Relaxed structures: Ba2SrCr2O8

One point defect at a time was put into Ba2SrCr2O8: Cr vacancy (site 1 of 2); Ba vacancy (6-fold site). The perfect cell has 26 atoms. Its lattice was held, and the atoms relaxed.

A neutral Cr vacancy (site 1 of 2) in Ba2SrCr2O8 (R3m), 26-atom cell, spin-polarized, relaxed in r2SCAN:
25
Lattice="5.6797 0 0 -2.8398 -4.9187 0 2.8398 1.6396 -13.9768" pbc="T T T"
Ba 0 -3.279 -13.944
O 2.84 -3.312 -13.465
O 1.392 -0.804 -13.465
O 4.288 -0.804 -13.465
Cr 5.68 0 -12.876
O 0 -3.279 -11.374
Ba 2.84 -1.64 -11.334
O 5.68 0 -11.192
Cr 0 -3.279 -9.714
O 1.364 -2.492 -9.2
O 4.316 -2.492 -9.2
O 2.84 0.065 -9.2
Sr 5.68 0 -8.668
Ba 2.84 -1.64 -6.859
O 5.68 -1.324 -6.631
O 4.533 0.662 -6.631
O 6.826 0.662 -6.631
Ba 5.68 0 -4.375
O 2.84 -1.64 -4.257
O 0 -3.279 -3.806
Cr 2.84 -1.64 -2.631
O 2.84 -3.2 -2.065
O 1.488 -0.859 -2.065
O 4.191 -0.859 -2.065
Sr 0 -3.279 -1.552

A neutral Cr vacancy (site 1 of 2) in Ba2SrCr2O8 (R3m), 26-atom cell, spin-polarized, relaxed in PBEsol:
25
Lattice="5.6256 0 0 -2.8128 -4.8719 0 2.8128 1.624 -13.8823" pbc="T T T"
Ba 0 -3.248 -13.873
O 2.813 -3.287 -13.328
O 1.372 -0.792 -13.328
O 4.253 -0.792 -13.328
Cr 5.626 0 -12.76
O 0 -3.248 -11.323
Ba 2.813 -1.624 -11.223
O 5.626 0 -11.097
Cr 0 -3.248 -9.658
O 1.363 -2.461 -9.144
O 4.263 -2.461 -9.144
O 2.813 0.05 -9.144
Sr 5.626 0 -8.583
Ba 2.813 -1.624 -6.78
O 5.626 -1.315 -6.604
O 4.487 0.657 -6.604
O 6.764 0.657 -6.604
Ba 5.626 0 -4.377
O 2.813 -1.624 -4.214
O 0 -3.248 -3.832
Cr 2.813 -1.624 -2.599
O 2.813 -3.179 -2.022
O 1.466 -0.846 -2.022
O 4.16 -0.846 -2.022
Sr 0 -3.248 -1.715

A neutral Cr vacancy (site 1 of 2) in Ba2SrCr2O8 (R3m), 26-atom cell, spin-polarized, relaxed in r2SCAN+rVV10:
25
Lattice="5.641 0 0 -2.8205 -4.8852 0 2.8205 1.6284 -13.9417" pbc="T T T"
Ba 0 -3.257 -13.905
O 2.82 -3.282 -13.438
O 1.388 -0.802 -13.438
O 4.253 -0.802 -13.438
Cr 5.641 0 -12.845
O 0 -3.257 -11.344
Ba 2.82 -1.628 -11.303
O 5.641 0 -11.161
Cr 0 -3.257 -9.684
O 1.363 -2.47 -9.168
O 4.278 -2.47 -9.168
O 2.82 0.055 -9.168
Sr 5.641 0 -8.648
Ba 2.82 -1.628 -6.842
O 5.641 -1.324 -6.612
O 4.494 0.662 -6.612
O 6.788 0.662 -6.612
Ba 5.641 0 -4.36
O 2.82 -1.628 -4.251
O 0 -3.257 -3.813
Cr 2.82 -1.628 -2.626
O 2.82 -3.188 -2.058
O 1.47 -0.849 -2.058
O 4.171 -0.849 -2.058
Sr 0 -3.257 -1.556

A neutral Ba vacancy (6-fold site) in Ba2SrCr2O8 (R3m), 26-atom cell, spin-polarized, relaxed in r2SCAN:
25
Lattice="5.6797 0 0 -2.8398 -4.9187 0 2.8398 1.6396 -13.9768" pbc="T T T"
Ba 2.84 1.64 -13.973
O 2.84 -3.327 -13.445
O 1.378 -0.796 -13.445
O 4.301 -0.796 -13.445
Cr 5.68 0 -12.842
O 0 -3.279 -11.363
Ba 2.84 -1.64 -11.278
O 5.68 0 -11.144
Cr 0 -3.279 -9.686
O 1.382 -2.481 -9.111
O 4.297 -2.481 -9.111
O 2.84 0.043 -9.111
Sr 5.68 0 -8.617
Ba 2.84 -1.64 -6.864
O -1.332 -4.048 -6.494
O 1.332 -4.048 -6.494
O 0 -1.741 -6.494
Cr 0 -3.279 -5.893
O 0 -3.279 -4.265
O 2.84 -1.64 -4.304
Cr 2.84 -1.64 -2.692
O 2.84 -3.185 -2.118
O 1.501 -0.867 -2.118
O 4.178 -0.867 -2.118
Sr 0 -3.279 -1.788

A neutral Ba vacancy (6-fold site) in Ba2SrCr2O8 (R3m), 26-atom cell, spin-polarized, relaxed in PBEsol:
25
Lattice="5.6256 0 0 -2.8128 -4.8719 0 2.8128 1.624 -13.8823" pbc="T T T"
O 2.813 -3.288 -13.339
O 1.372 -0.792 -13.339
O 4.254 -0.792 -13.339
Cr 5.626 0 -12.736
O 0 -3.248 -11.301
Ba 2.813 -1.624 -11.194
O 5.626 0 -11.045
Cr 0 -3.248 -9.627
O 1.378 -2.453 -9.053
O 4.248 -2.453 -9.053
O 2.813 0.033 -9.053
Sr 5.626 0 -8.524
Ba 2.813 -1.624 -6.805
O -1.336 -4.019 -6.483
O 1.336 -4.019 -6.483
O 0 -1.706 -6.483
Cr 0 -3.248 -5.874
O 2.813 -1.624 -4.281
O 0 -3.248 -4.241
Cr 2.813 -1.624 -2.663
O 2.813 -3.173 -2.084
O 1.472 -0.85 -2.084
O 4.154 -0.85 -2.084
Sr 0 -3.248 -1.817
Ba 0 0 -0.003

A neutral Ba vacancy (6-fold site) in Ba2SrCr2O8 (R3m), 26-atom cell, spin-polarized, relaxed in r2SCAN+rVV10:
25
Lattice="5.641 0 0 -2.8205 -4.8852 0 2.8205 1.6284 -13.9417" pbc="T T T"
O 2.82 -3.297 -13.422
O 1.376 -0.794 -13.422
O 4.265 -0.794 -13.422
Cr 5.641 0 -12.814
O 0 -3.257 -11.34
Ba 2.82 -1.628 -11.251
O 5.641 0 -11.115
Cr 0 -3.257 -9.662
O 1.379 -2.461 -9.083
O 4.262 -2.461 -9.083
O 2.82 0.036 -9.083
Sr 5.641 0 -8.588
Ba 2.82 -1.628 -6.85
O -1.331 -4.025 -6.47
O 1.331 -4.025 -6.47
O 0 -1.72 -6.47
Cr 0 -3.257 -5.865
O 2.82 -1.628 -4.306
O 0 -3.257 -4.239
Cr 2.82 -1.628 -2.694
O 2.82 -3.173 -2.119
O 1.483 -0.856 -2.119
O 4.158 -0.856 -2.119
Sr 0 -3.257 -1.767
Ba 0 0 -0.001
